Relaxed point defects in Sc2CaTe4 (C2/m)

Each is one defect in a periodic cell, named by the atoms that it adds and removes. Nearby atoms may have rearranged, and its site needn't be the most stable one. Unless it was free, the lattice is the bulk crystal's, which may come from another functional.

One Te vacancy (Ca8Sc16Te31, charge +2), relaxed in r2SCAN+rVV10:
55
Lattice="3.0382 8.3886 -6.5443 3.0382 -8.3886 -6.5443 -13.0935 0 -6.5093" pbc="T T T"
Sc -5.283 -2.363 -14.597
Sc -5.284 2.361 -14.598
Te -7.769 -2.113 -13.197
Te 0.338 -0.001 -13.229
Te -7.769 2.112 -13.196
Te -7.746 -6.349 -13.098
Te -4.426 -0.001 -13.056
Te -7.747 6.346 -13.1
Ca -1.952 -2.074 -13.037
Ca -1.952 2.071 -13.038
Te -4.285 -4.278 -12.813
Te -4.284 4.273 -12.811
Sc 1.346 -2.086 -11.304
Sc -6.77 -0.002 -11.291
Sc 1.346 2.086 -11.305
Sc -6.797 -4.212 -11.235
Sc -6.799 4.212 -11.237
Te -1.318 -6.279 -10.062
Te -1.318 6.278 -10.061
Te -1.299 -2.097 -10.018
Te -9.411 -0.002 -9.982
Te -1.299 2.095 -10.019
Te -9.434 -4.223 -9.944
Te -9.435 4.223 -9.944
Te -5.854 -6.345 -9.55
Te 2.38 -4.191 -9.624
Te -5.736 -2.105 -9.61
Te 2.402 -0.001 -9.625
Te -5.739 2.102 -9.61
Te 2.381 4.188 -9.625
Te -5.852 6.34 -9.549
Sc -0.268 -4.209 -8.352
Sc -0.268 4.206 -8.352
Sc -8.353 -2.08 -8.311
Sc -0.253 -0.002 -8.345
Sc -8.355 2.077 -8.312
Te -2.682 -4.238 -6.699
Te -2.656 -0.001 -6.697
Te -2.681 4.236 -6.699
Ca 2.99 -4.216 -6.556
Ca -4.903 -2.113 -6.597
Ca 2.987 -0.002 -6.555
Ca -4.903 2.111 -6.598
Ca 2.988 4.213 -6.556
Te -7.225 -0.001 -6.466
Te 0.719 -6.327 -6.441
Te 0.715 -2.114 -6.438
Te 0.714 2.11 -6.438
Te 0.718 6.324 -6.441
Sc -9.501 -0.003 -4.909
Sc -1.701 -2.136 -4.792
Sc -1.701 2.135 -4.791
Te -0.703 -0.002 -3.151
Sc -3.358 -0.002 -1.843
Ca -0.035 -0.001 -0.211

One Te vacancy (Ca8Sc16Te31, charge +1, atomic moments summing to 0.6 μB), relaxed in r2SCAN+rVV10:
55
Lattice="3.0382 8.3886 -6.5443 3.0382 -8.3886 -6.5443 -13.0935 0 -6.5093" pbc="T T T"
Sc -5.278 -2.369 -14.612
Sc -5.283 2.363 -14.611
Te -7.766 -2.107 -13.203
Te 0.323 -0.001 -13.228
Te -7.768 2.106 -13.196
Te -7.747 -6.344 -13.1
Te -7.749 6.342 -13.101
Ca -1.998 -2.071 -13.041
Te -4.423 -0.003 -13.039
Ca -1.998 2.068 -13.042
Te -4.28 -4.276 -12.806
Te -4.281 4.271 -12.805
Sc 1.34 -2.085 -11.314
Sc -6.776 -0.001 -11.283
Sc 1.34 2.084 -11.314
Sc -6.798 -4.202 -11.24
Sc -6.8 4.204 -11.24
Te -1.309 -6.28 -10.061
Te -1.31 6.278 -10.06
Te -9.432 -4.216 -9.953
Te -1.296 -2.095 -10.019
Te -9.407 -0.002 -9.99
Te -1.296 2.094 -10.019
Te -9.434 4.215 -9.953
Te -5.852 -6.336 -9.553
Te 2.375 -4.19 -9.625
Te -5.724 -2.105 -9.606
Te 2.396 -0.001 -9.624
Te -5.727 2.103 -9.605
Te 2.374 4.186 -9.624
Te -5.849 6.333 -9.552
Sc -0.267 -4.208 -8.347
Sc -8.338 -2.078 -8.303
Sc -0.252 -0.002 -8.339
Sc -8.338 2.074 -8.304
Sc -0.268 4.204 -8.346
Te -2.694 -4.24 -6.698
Te -2.667 -0.001 -6.697
Te -2.694 4.238 -6.698
Ca -4.934 -2.115 -6.598
Ca -4.934 2.112 -6.599
Ca 3.019 -4.216 -6.549
Te -7.229 -0.001 -6.453
Ca 3.011 -0.002 -6.545
Ca 3.016 4.214 -6.548
Te 0.727 -6.327 -6.443
Te 0.723 -2.116 -6.44
Te 0.722 2.112 -6.44
Te 0.727 6.324 -6.443
Sc -9.511 -0.004 -4.9
Sc -1.703 -2.138 -4.8
Sc -1.702 2.136 -4.801
Te -0.706 -0.001 -3.152
Sc -3.355 -0.002 -1.834
Ca -0.003 0 -0.215

One Sc vacancy (Ca8Sc15Te32, charge -3), relaxed in r2SCAN+rVV10:
55
Lattice="3.0382 8.3886 -6.5443 3.0382 -8.3886 -6.5443 -13.0935 0 -6.5093" pbc="T T T"
Ca -6.794 -0.003 -19.443
Te -6.599 -0.004 -16.413
Sc -5.3 -2.022 -14.936
Sc -5.301 2.017 -14.936
Te -7.774 -6.196 -13.296
Te -7.772 6.191 -13.292
Ca -2.035 -2.129 -13.163
Te 0.337 -0.003 -13.223
Ca -2.034 2.122 -13.166
Te -7.693 -2.108 -13.137
Ca -9.953 -0.003 -13.091
Te -7.694 2.101 -13.136
Ca -9.994 -4.171 -13.037
Ca -9.992 4.165 -13.038
Te -4.322 -4.202 -12.936
Te -4.294 -0.003 -12.917
Te -4.321 4.192 -12.932
Sc -6.725 -4.318 -11.256
Sc 1.33 -2.104 -11.336
Sc -6.719 -0.003 -11.261
Sc 1.329 2.1 -11.337
Sc -6.726 4.31 -11.254
Te -1.282 -6.307 -10.007
Te -9.365 -4.204 -9.997
Te -1.298 -2.111 -10.035
Te -9.382 -0.006 -10.017
Te -1.298 2.108 -10.035
Te -9.364 4.2 -9.996
Te -1.281 6.304 -10.007
Te -5.743 -6.333 -9.581
Te 2.354 -4.187 -9.618
Te -5.726 -2.126 -9.603
Te 2.324 -0.003 -9.629
Te -5.721 2.117 -9.604
Te 2.353 4.18 -9.62
Te -5.741 6.324 -9.579
Sc -0.262 -4.203 -8.312
Sc -0.286 -0.002 -8.335
Sc -0.263 4.197 -8.312
Sc -8.373 -2.07 -8.245
Sc -8.372 2.06 -8.249
Te -2.694 -4.172 -6.662
Te -2.696 -0.002 -6.656
Te -2.694 4.169 -6.661
Ca -5.106 -2.06 -6.557
Ca -5.106 2.054 -6.557
Te 0.747 -6.299 -6.41
Te 0.73 -2.082 -6.429
Te -7.383 -0.004 -6.389
Te 0.73 2.076 -6.428
Te 0.747 6.292 -6.409
Sc -1.696 -2.084 -4.752
Sc -1.696 2.081 -4.751
Te -0.654 -0.003 -3.029
Sc -3.267 -0.003 -1.741

One Sc vacancy (Ca8Sc15Te32, charge -2, atomic moments summing to 0.6 μB), relaxed in r2SCAN+rVV10:
55
Lattice="3.0382 8.3886 -6.5443 3.0382 -8.3886 -6.5443 -13.0935 0 -6.5093" pbc="T T T"
Ca -6.831 -0.001 -19.474
Te -6.549 -0.003 -16.44
Sc -5.326 -2.025 -14.919
Sc -5.332 2.016 -14.919
Te -7.766 -6.198 -13.284
Te -7.761 6.197 -13.27
Te 0.342 -0.002 -13.225
Te -7.699 -2.096 -13.147
Ca -2.006 -2.115 -13.134
Ca -9.994 -0.002 -13.088
Te -7.698 2.093 -13.139
Ca -2.006 2.109 -13.138
Ca -10.021 -4.177 -13.049
Te -4.313 -4.194 -12.955
Ca -10.019 4.172 -13.045
Te -4.313 4.186 -12.95
Te -4.301 -0.003 -12.92
Sc -6.745 -4.296 -11.301
Sc 1.332 -2.105 -11.33
Sc -6.72 -0.003 -11.263
Sc 1.332 2.101 -11.33
Sc -6.739 4.287 -11.296
Te -1.286 -6.306 -10.003
Te -9.362 -4.202 -10
Te -1.3 -2.111 -10.03
Te -9.369 -0.002 -10.017
Te -1.301 2.108 -10.031
Te -9.359 4.199 -9.997
Te -1.285 6.303 -10.004
Te -5.744 -6.35 -9.591
Te 2.358 -4.188 -9.618
Te -5.721 -2.154 -9.595
Te 2.333 -0.003 -9.627
Te -5.719 2.132 -9.587
Te 2.358 4.181 -9.617
Te -5.735 6.328 -9.582
Sc -0.264 -4.203 -8.314
Sc -0.285 -0.002 -8.337
Sc -0.265 4.198 -8.313
Sc -8.369 -2.065 -8.239
Sc -8.368 2.059 -8.243
Te -2.696 -4.175 -6.665
Te -2.69 -0.002 -6.658
Te -2.696 4.171 -6.664
Ca -5.079 -2.057 -6.541
Ca -5.08 2.052 -6.535
Te 0.744 -6.3 -6.407
Te 0.724 -2.085 -6.424
Te -7.382 -0.004 -6.388
Te 0.725 2.079 -6.424
Te 0.744 6.296 -6.407
Sc -1.696 -2.086 -4.747
Sc -1.695 2.081 -4.747
Te -0.65 -0.005 -3.032
Sc -3.268 -0.003 -1.745

One interstitial Te atom (Ca8Sc16Te33, charge -2), relaxed in r2SCAN+rVV10:
57
Lattice="3.0382 8.3886 -6.5443 3.0382 -8.3886 -6.5443 -13.0935 0 -6.5093" pbc="T T T"
Sc -3.739 -0.032 -17.862
Te -6.43 0.075 -16.62
Sc -5.448 -2.046 -15.022
Sc -5.323 2.077 -14.848
Te -4.491 -4.228 -13.548
Te -7.695 -6.286 -13.164
Te -7.692 -2.164 -13.153
Te 0.315 -0.062 -13.21
Te -7.749 2.051 -13.224
Ca -9.992 4.17 -13.186
Te -7.744 6.285 -13.223
Te -4.369 -0.078 -12.963
Ca -2.039 2.013 -12.976
Ca -2.132 -2.277 -12.915
Te -4.334 4.17 -12.925
Sc 1.37 -2.069 -11.282
Sc -6.776 -0.021 -11.315
Sc 1.338 2.04 -11.323
Sc -6.797 4.169 -11.294
Sc -6.22 -4.228 -11.197
Te -3.201 -4.236 -10.61
Te -9.5 4.166 -10.156
Te -9.149 -4.217 -10.05
Te -9.468 -0.129 -10.08
Te -1.133 -6.71 -10.021
Te -1.137 -1.75 -10.01
Te -1.277 2.113 -9.955
Te -1.276 6.209 -9.948
Te 2.205 -4.227 -9.581
Te 2.448 0.028 -9.597
Te -5.756 2.063 -9.621
Te 2.356 4.159 -9.65
Te -5.761 6.271 -9.622
Te -5.754 -6.518 -9.461
Te -5.747 -1.932 -9.463
Sc -0.65 -4.237 -8.584
Sc -8.481 1.984 -8.48
Sc -8.357 -2.125 -8.305
Sc -0.186 0.089 -8.189
Sc -0.245 4.156 -8.247
Sc -0.191 8.237 -8.186
Te -2.719 0 -6.666
Te -2.79 -4.224 -6.595
Ca 3.059 -0.101 -6.59
Te -2.687 4.165 -6.6
Te 0.671 -6.287 -6.468
Ca 3.032 -4.224 -6.547
Te 0.668 -2.166 -6.471
Ca -5.075 -2.07 -6.43
Te -7.405 0.029 -6.413
Ca -5.156 2.212 -6.381
Te 0.811 2.102 -6.323
Te 0.801 6.226 -6.323
Sc -1.701 -2.106 -4.773
Sc -1.657 2.005 -4.739
Te -0.593 -0.097 -3.047
Ca 0.021 0.038 -0.043

One interstitial Te atom (Ca8Sc16Te33, charge -1, atomic moments summing to 0.6 μB), relaxed in r2SCAN+rVV10:
57
Lattice="3.0382 8.3886 -6.5443 3.0382 -8.3886 -6.5443 -13.0935 0 -6.5093" pbc="T T T"
Sc -3.71 -0.023 -17.852
Te -6.376 0.023 -16.584
Sc -5.39 -2.096 -14.948
Sc -5.331 2.075 -14.854
Te -7.777 -6.326 -13.228
Te -4.541 -4.226 -13.217
Te -7.779 -2.13 -13.225
Te 0.319 -0.034 -13.244
Te -7.734 2.049 -13.2
Te -7.735 6.279 -13.2
Ca 6.052 -0.004 -13.092
Ca -9.998 4.163 -13.146
Ca -2.05 -2.255 -12.985
Te -4.335 -0.056 -12.984
Ca -1.997 2.045 -13.042
Te -4.327 4.166 -12.95
Sc -6.797 -4.225 -11.33
Sc 1.362 -2.038 -11.313
Sc -6.747 -0.041 -11.311
Sc 1.333 2.05 -11.285
Sc -6.752 4.166 -11.287
Te -2.678 -4.228 -10.313
Te -1.196 -6.837 -10.089
Te -1.189 -1.622 -10.084
Te -9.433 4.169 -10.094
Te -9.405 -4.222 -10.018
Te -9.413 -0.08 -10.042
Te -1.289 2.139 -9.978
Te -1.283 6.186 -9.98
Te -5.762 -6.326 -9.602
Te 2.214 -4.222 -9.633
Te -5.766 -2.128 -9.6
Te 2.442 0.012 -9.585
Te -5.739 2.055 -9.593
Te 2.38 4.163 -9.629
Te -5.741 6.269 -9.589
Sc -0.51 -4.228 -8.517
Sc -8.425 2.034 -8.409
Sc -8.372 -2.13 -8.309
Sc -0.235 4.163 -8.272
Sc -0.195 0.105 -8.195
Sc -0.201 8.223 -8.193
Te -2.716 -0.019 -6.702
Te -2.73 -4.223 -6.554
Ca 2.947 -4.227 -6.608
Te -2.672 4.165 -6.618
Te 0.658 -6.307 -6.47
Ca -5.033 -2.104 -6.497
Te 0.664 -2.141 -6.47
Ca 3.017 -0.058 -6.549
Te -7.373 -0.007 -6.438
Ca -5.088 2.193 -6.447
Te 0.783 2.114 -6.328
Te 0.784 6.211 -6.329
Sc -1.681 1.985 -4.765
Sc -1.702 -2.108 -4.745
Te -0.607 -0.072 -3.038

One interstitial Ca atom (Ca9Sc16Te32, charge +2), relaxed in r2SCAN+rVV10:
57
Lattice="3.0382 8.3886 -6.5443 3.0382 -8.3886 -6.5443 -13.0935 0 -6.5093" pbc="T T T"
Te -6.23 -0.025 -16.575
Ca -8.479 2.097 -16.339
Sc -5.231 -2.126 -14.821
Sc -5.144 2.097 -14.824
Te -7.656 -6.29 -13.211
Ca -9.952 -4.171 -13.152
Te -7.666 -2.079 -13.205
Te 0.402 0.002 -13.219
Te -7.7 2.098 -13.234
Te -7.664 6.274 -13.203
Ca -1.93 -2.083 -13.084
Ca -1.93 2.097 -13.084
Te -4.228 -4.198 -12.958
Ca -10.045 -0.024 -12.982
Ca -10.046 4.219 -12.984
Te -4.262 0.002 -12.946
Te -4.26 4.192 -12.949
Sc -6.624 -8.379 -11.341
Sc -6.622 -4.201 -11.343
Sc 1.366 -2.133 -11.347
Sc -6.672 -0.037 -11.269
Sc 1.275 2.095 -11.334
Sc -6.668 4.233 -11.269
Te -1.255 -6.291 -9.996
Te -9.266 -4.166 -10.033
Te -1.253 -2.07 -10.026
Te -9.312 -0.004 -9.984
Te -1.29 2.096 -10.005
Te -9.308 4.199 -9.986
Te -1.254 6.266 -10.024
Te -5.617 -6.29 -9.619
Te 2.408 -4.192 -9.64
Te -5.649 -2.12 -9.6
Te 2.366 -0.031 -9.59
Te -5.652 2.097 -9.627
Te 2.367 4.222 -9.595
Te -5.651 6.319 -9.599
Sc -0.234 -4.158 -8.355
Sc -8.269 -2.066 -8.277
Sc -0.277 0.008 -8.285
Sc -8.272 2.096 -8.317
Sc -0.276 4.184 -8.287
Te -2.638 -4.197 -6.671
Te -2.673 0.007 -6.674
Te -2.672 4.19 -6.672
Ca -12.99 -0.026 -6.607
Ca -4.967 -2.11 -6.541
Ca -4.97 2.098 -6.54
Te 0.795 -6.294 -6.386
Te 0.764 -2.116 -6.421
Te -7.266 0.001 -6.409
Te 0.752 2.095 -6.412
Te 0.761 6.308 -6.421
Sc -1.673 -2.06 -4.804
Sc -1.674 2.097 -4.756
Te -0.628 -0.005 -3.095
Sc -3.27 -0.038 -1.813

One interstitial Sc atom (Ca8Sc17Te32, charge +3), relaxed in r2SCAN+rVV10:
57
Lattice="3.0382 8.3886 -6.5443 3.0382 -8.3886 -6.5443 -13.0935 0 -6.5093" pbc="T T T"
Te -6.388 0.022 -16.598
Sc -8.515 2.097 -16.368
Sc -5.299 -2.124 -14.833
Sc -5.212 2.092 -14.839
Te -7.801 2.096 -13.37
Te -7.703 -6.294 -13.24
Ca -9.985 -4.167 -13.183
Te -7.718 -2.087 -13.212
Te 0.4 0.008 -13.227
Te -7.717 6.278 -13.206
Ca -1.961 -2.081 -13.103
Ca -1.964 2.096 -13.104
Te -4.277 -4.191 -12.97
Ca -10.077 -0.024 -12.981
Te -4.315 0.002 -12.976
Ca -10.078 4.216 -12.982
Te -4.319 4.185 -12.978
Sc -6.684 -8.364 -11.372
Sc -6.686 -4.221 -11.374
Sc 1.37 -2.121 -11.374
Sc -6.714 -0.057 -11.284
Sc 1.266 2.096 -11.348
Sc -6.716 4.248 -11.281
Te -9.426 -4.221 -10.051
Te -1.274 -6.292 -9.975
Te -1.238 -2.037 -10.041
Te -9.347 -0.003 -10.001
Te -1.288 2.098 -10.018
Te -9.354 4.197 -10.001
Te -1.244 6.233 -10.038
Te 2.387 -4.188 -9.657
Te -5.696 2.094 -9.662
Te -5.696 -6.293 -9.636
Te -5.731 -2.15 -9.616
Te 2.461 0.023 -9.602
Te 2.46 4.168 -9.604
Te -5.728 6.34 -9.615
Sc -0.25 -4.126 -8.382
Sc -8.338 -2.073 -8.287
Sc -0.28 0.036 -8.281
Sc -8.306 2.095 -8.336
Sc -0.281 4.159 -8.281
Te -2.641 -4.203 -6.681
Te -2.691 0 -6.685
Te -2.69 4.195 -6.684
Ca -5.001 -2.115 -6.559
Ca -13.023 -0.032 -6.638
Ca -5.006 2.097 -6.544
Te 0.747 6.299 -6.451
Te 0.746 -2.106 -6.449
Te -7.312 -0.004 -6.424
Te 0.729 2.096 -6.404
Te 0.835 -6.294 -6.265
Sc -1.672 -2.071 -4.828
Sc -1.71 2.097 -4.763
Te -0.651 -0.008 -3.11
Sc -3.287 -0.069 -1.837

One interstitial Sc atom (Ca8Sc17Te32, charge +2, atomic moments summing to 0.7 μB), relaxed in r2SCAN+rVV10:
57
Lattice="3.0382 8.3886 -6.5443 3.0382 -8.3886 -6.5443 -13.0935 0 -6.5093" pbc="T T T"
Te -6.392 -0.005 -16.614
Sc -8.517 2.095 -16.357
Sc -5.278 2.092 -14.87
Sc -5.297 -2.107 -14.837
Te -7.808 2.096 -13.338
Te -7.703 -6.293 -13.243
Ca -9.988 -4.168 -13.182
Te -7.715 -2.089 -13.213
Te 0.391 0.014 -13.221
Te -7.714 6.28 -13.21
Ca -1.962 -2.075 -13.1
Ca -1.964 2.097 -13.099
Te -4.282 -4.189 -12.971
Ca -10.075 -0.027 -12.982
Te -4.311 0.008 -12.98
Ca -10.075 4.219 -12.982
Te -4.315 4.182 -12.983
Sc -6.693 -8.355 -11.358
Sc -6.696 -4.231 -11.358
Sc 1.367 -2.105 -11.371
Sc -6.711 -0.054 -11.295
Sc 1.344 2.097 -11.32
Sc -6.714 4.246 -11.292
Te -9.432 -4.192 -10.065
Te -1.278 -6.293 -9.986
Te -1.242 -2.045 -10.037
Te -9.34 -0.003 -10.001
Te -1.268 2.098 -10.026
Te -9.345 4.195 -9.998
Te -1.245 6.242 -10.035
Te 2.377 -4.189 -9.658
Te -5.695 2.095 -9.661
Te -5.705 -6.295 -9.624
Te -5.727 -2.147 -9.62
Te 2.462 -0.01 -9.585
Te 2.46 4.2 -9.586
Te -5.724 6.337 -9.617
Sc -0.254 -4.138 -8.368
Sc -8.336 -2.088 -8.291
Sc -0.273 0.037 -8.295
Sc -8.301 2.095 -8.335
Sc -0.274 4.156 -8.295
Te -2.648 -4.208 -6.676
Te -2.687 -0.003 -6.686
Te -2.687 4.196 -6.683
Ca -5 -2.122 -6.558
Ca -13.026 -0.029 -6.639
Ca -5.004 2.098 -6.55
Te 0.745 -2.108 -6.446
Te -7.314 -0.006 -6.425
Te 0.731 2.095 -6.407
Te 0.746 6.3 -6.446
Te 0.84 -6.293 -6.306
Sc -1.673 -2.088 -4.824
Sc -1.712 2.096 -4.766
Te -0.66 -0.008 -3.114
Sc -3.29 -0.058 -1.823

Te in place of one Ca atom (Ca7Sc16Te33, charge -2), relaxed in r2SCAN+rVV10:
56
Lattice="3.0382 8.3886 -6.5443 3.0382 -8.3886 -6.5443 -13.0935 0 -6.5093" pbc="T T T"
Sc -4.11 -0.08 -17.986
Te -6.504 0.072 -16.318
Sc -5.335 -2.019 -14.812
Sc -5.297 2.092 -14.837
Te -7.725 -6.175 -13.24
Te 0.302 0.035 -13.219
Ca -1.968 2.121 -13.154
Te -7.18 5.887 -13.249
Te -7.752 -2.094 -13.149
Ca -1.987 -2.065 -13.108
Te -7.738 2.102 -13.1
Te -9.389 7.397 -13.141
Ca -10.057 4.37 -13.027
Te -4.275 -4.161 -12.947
Te -4.272 0.032 -12.885
Te -4.286 4.21 -12.926
Sc -6.69 -4.259 -11.325
Sc 1.24 -2.095 -11.315
Sc -6.714 0.012 -11.319
Sc 1.343 2.154 -11.343
Sc -6.656 4.066 -11.081
Te -1.324 2.128 -10.058
Te -1.34 -6.272 -9.984
Te -9.302 -4.182 -10.024
Te -1.356 -2.083 -10.007
Te -9.358 0.003 -9.986
Te -9.321 4.223 -9.979
Te -1.346 6.339 -10.033
Te -5.786 -6.403 -9.654
Te -5.541 -2.118 -9.651
Te 2.315 -4.168 -9.625
Te 2.304 0.023 -9.629
Te 2.315 4.252 -9.601
Te -5.791 6.372 -9.598
Te -5.647 1.999 -9.5
Sc -8.096 -2.05 -8.494
Sc -0.292 -4.202 -8.288
Sc -0.31 0.04 -8.343
Sc -0.341 4.235 -8.321
Sc -8.363 2.089 -8.22
Te -2.738 -4.145 -6.678
Te -2.75 0.034 -6.721
Te -2.798 4.181 -6.7
Ca 3.027 0.031 -6.566
Ca 3.008 -4.233 -6.548
Ca -5.045 -2.046 -6.513
Te 0.715 -6.302 -6.422
Te 0.697 -2.064 -6.428
Te -7.411 0.005 -6.372
Ca -5.083 2.084 -6.437
Te 0.703 2.142 -6.434
Te 0.484 6.273 -6.443
Sc -1.744 -2.018 -4.766
Sc -1.757 2.12 -4.793
Te -0.776 0.063 -3.149
Sc -3.289 0.02 -1.743

Te in place of one Ca atom (Ca7Sc16Te33, charge -1, atomic moments summing to 0.6 μB), loosely relaxed in r2SCAN+rVV10:
56
Lattice="3.0382 8.3886 -6.5443 3.0382 -8.3886 -6.5443 -13.0935 0 -6.5093" pbc="T T T"
Sc -3.945 0.023 -17.998
Te -6.47 0.012 -16.45
Sc -5.32 2.094 -14.879
Sc -5.312 -2.061 -14.847
Te -7.313 5.972 -13.259
Te -7.674 -6.117 -13.25
Te -7.744 -2.075 -13.188
Te 0.295 0.029 -13.207
Te -7.748 2.106 -13.153
Ca -1.975 -2.07 -13.111
Ca -1.99 2.123 -13.125
Te -9.478 7.588 -13.088
Te -4.26 -4.156 -12.955
Te -4.294 0.03 -12.951
Te -4.354 4.239 -12.978
Sc -6.68 -4.201 -11.337
Sc 1.221 -2.111 -11.29
Sc -6.716 0.018 -11.344
Sc 1.339 2.121 -11.328
Sc -6.678 4.069 -11.117
Te -1.315 -6.302 -9.971
Te -9.308 -4.16 -10.027
Te -1.373 -2.107 -9.988
Te -9.358 0.026 -10.001
Te -1.338 2.098 -10.047
Te -9.335 4.213 -10.008
Te -1.338 6.32 -10.015
Te -5.767 -6.352 -9.648
Te 2.32 -4.177 -9.601
Te -5.561 -2.079 -9.643
Te 2.301 -0.001 -9.617
Te 2.32 4.214 -9.586
Te -5.77 6.366 -9.629
Te -5.642 2.022 -9.528
Sc -8.124 -2.024 -8.492
Sc -0.294 -4.22 -8.276
Sc -0.316 0.018 -8.331
Sc -8.333 2.107 -8.25
Sc -0.357 4.2 -8.319
Te -2.737 -4.17 -6.658
Te -2.725 0.015 -6.656
Te -2.787 4.16 -6.666
Ca 3.011 0.023 -6.569
Ca 3.004 -4.227 -6.541
Ca -5.032 -2.064 -6.499
Ca 2.999 4.37 -6.529
Te 0.726 -6.329 -6.397
Te 0.694 -2.085 -6.414
Te -7.386 0.012 -6.39
Ca -5.057 2.084 -6.437
Te 0.7 2.124 -6.417
Te 0.459 6.228 -6.422
Sc -1.729 -2.071 -4.737
Sc -1.726 2.105 -4.748
Te -0.724 0.007 -3.064
Sc -3.3 -0.005 -1.706

Te in place of one Sc atom (Ca8Sc15Te33, charge +1), relaxed in r2SCAN+rVV10:
56
Lattice="3.0382 8.3886 -6.5443 3.0382 -8.3886 -6.5443 -13.0935 0 -6.5093" pbc="T T T"
Te -3.677 0.001 -17.725
Te -6.364 0.004 -16.508
Sc -5.324 -2.168 -14.826
Sc -5.324 2.169 -14.823
Te -7.706 -6.255 -13.215
Te -7.763 -2.085 -13.228
Te 0.324 0.001 -13.202
Te -7.764 2.081 -13.229
Te -7.708 6.257 -13.215
Ca -1.992 -2.075 -13.018
Te -4.333 -0.001 -13.004
Ca -1.993 2.074 -13.017
Te -4.311 -4.195 -12.949
Te -4.312 4.197 -12.946
Sc -6.776 -4.119 -11.354
Sc -6.78 4.118 -11.358
Sc 1.33 -2.096 -11.292
Sc -6.736 0 -11.31
Sc 1.332 2.095 -11.291
Te -1.325 -6.294 -10.012
Te -9.4 -4.179 -10.014
Te -1.312 -2.096 -9.994
Te -9.361 0 -10.015
Te -1.312 2.096 -9.995
Te -9.403 4.179 -10.014
Te -1.325 6.294 -10.012
Te -5.695 -6.182 -9.591
Te 2.354 -4.197 -9.607
Te -5.682 -2.106 -9.62
Te 2.363 -0.002 -9.601
Te -5.683 2.107 -9.618
Te 2.354 4.195 -9.606
Te -5.692 6.176 -9.594
Sc -0.288 -4.206 -8.318
Sc -8.326 -2.103 -8.343
Sc -0.287 -0.001 -8.31
Sc -8.326 2.102 -8.344
Sc -0.289 4.204 -8.319
Te -2.713 -4.212 -6.662
Te -2.711 0 -6.66
Te -2.713 4.211 -6.662
Ca 2.987 -4.197 -6.554
Ca 2.987 4.196 -6.554
Ca -5.005 -2.11 -6.531
Te -7.319 -0.001 -6.478
Ca 2.98 -0.002 -6.534
Ca -5.006 2.11 -6.53
Te 0.712 -6.306 -6.406
Te 0.692 -2.105 -6.405
Te 0.693 2.103 -6.405
Te 0.712 6.304 -6.406
Sc -1.721 -2.1 -4.75
Sc -1.721 2.099 -4.749
Te -0.688 -0.002 -3.068
Sc -3.328 -0.001 -1.776
Ca 0.009 0.001 -0.041

Te in place of one Sc atom (Ca8Sc15Te33, charge -1), loosely relaxed in r2SCAN+rVV10:
56
Lattice="3.0382 8.3886 -6.5443 3.0382 -8.3886 -6.5443 -13.0935 0 -6.5093" pbc="T T T"
Te -3.902 0.015 -16.937
Te -6.894 -0.004 -16.478
Sc -5.258 -1.976 -14.957
Sc -5.255 1.977 -14.955
Te -7.735 -6.17 -13.275
Te -7.74 6.17 -13.283
Te -7.708 -2.058 -13.231
Te 0.323 0.001 -13.218
Te -7.708 2.061 -13.232
Ca -10.039 -4.177 -13.065
Ca -10.045 -0.001 -13.066
Ca -10.043 4.178 -13.066
Te -4.322 -4.16 -13.009
Ca -2.004 -2.114 -13.009
Te -4.281 0 -12.951
Ca -2.005 2.117 -13.007
Te -4.323 4.165 -13.003
Sc -6.764 -4.129 -11.392
Sc -6.77 4.138 -11.397
Sc 1.34 -2.103 -11.323
Sc -6.736 0.003 -11.295
Sc 1.339 2.105 -11.322
Te -1.293 -6.299 -10.016
Te -9.329 -4.22 -10.022
Te -1.289 -2.099 -9.992
Te -9.372 0.003 -10.036
Te -1.289 2.102 -9.99
Te -9.338 4.223 -10.021
Te -1.294 6.301 -10.014
Te -5.527 -5.997 -9.556
Te 2.355 -4.195 -9.62
Te -5.685 -2.098 -9.625
Te 2.329 -0.001 -9.616
Te -5.688 2.108 -9.627
Te 2.355 4.193 -9.621
Te -5.544 6.019 -9.559
Sc -0.268 -4.215 -8.311
Sc -8.36 -2.071 -8.282
Sc -0.287 -0.001 -8.3
Sc -8.359 2.077 -8.286
Sc -0.268 4.214 -8.309
Te -2.704 -4.186 -6.664
Te -2.703 0.002 -6.66
Te -2.705 4.188 -6.665
Ca -5.072 -2.072 -6.553
Ca -5.073 2.074 -6.553
Ca -12.9 0.001 -6.498
Te -7.349 0.001 -6.453
Te 0.742 -6.306 -6.415
Te 0.717 -2.098 -6.416
Te 0.717 2.095 -6.414
Te 0.741 6.306 -6.414
Sc -1.706 -2.086 -4.759
Sc -1.706 2.088 -4.759
Te -0.672 0 -3.055
Sc -3.292 0 -1.755
